Relaxed structures from a DFT study of a (001) superlattice of anatase TiO2 and HfO2; 3 and 1 cation planes in turn, stress-free

They can include metastable forms, forms that only their symmetry keeps from distorting, and reference structures, such as a clean host or a free molecule. Many lattices were held, and may come from another functional. Learned potentials proposed many of the starting structures, and made any amorphous part.

A crystal, started in the anatase structure (HfTi3O8), relaxed in PBEsol with the lattice free:
{"group": "C2", "cell": {"a": 5.422, "b": 5.422, "c": 9.786, "beta": 90.14}, "sites": [["Hf", "2a", 0, 0.0244, 0], ["O", "4c", 0.0005, 0.0243, 0.7788], ["O", "4c", 0.0005, 0.5244, 0.2996], ["O", "4c", 0.2486, 0.7752, 0.5375], ["O", "4c", 0.2494, 0.7738, 0.94], ["Ti", "2b", 0, 0.5182, 0.5], ["Ti", "4c", 0.2387, 0.7852, 0.7369]]}

A crystal, started in the anatase structure (HfTi3O8), relaxed in r2SCAN+rVV10 with the lattice free:
{"group": "C2", "cell": {"a": 5.425, "b": 5.425, "c": 9.767, "beta": 90.16}, "sites": [["Hf", "2a", 0, 0.0251, 0], ["O", "4c", 0.0001, 0.0245, 0.2215], ["O", "4c", 0.0008, 0.5246, 0.2991], ["O", "4c", 0.2487, 0.7749, 0.5373], ["O", "4c", 0.2495, 0.7747, 0.9407], ["Ti", "2b", 0, 0.5181, 0.5], ["Ti", "4c", 0.2395, 0.784, 0.7373]]}

A crystal, started in the anatase structure (HfTi3O8), relaxed in LDA with the lattice free:
{"group": "P-42_1m", "cell": {"a": 5.367, "c": 9.73}, "sites": [["Hf", "2a", 0, 0, 0], ["O", "2c", 0, 0.5, 0.2976], ["O", "2c", 0, 0.5, 0.6985], ["O", "4d", 0, 0, 0.2211], ["O", "4e", 0.2316, 0.2684, 0.9396], ["O", "4e", 0.2498, 0.7498, 0.4625], ["Ti", "2c", 0, 0.5, 0.499], ["Ti", "4e", 0.2488, 0.2512, 0.7373]]}
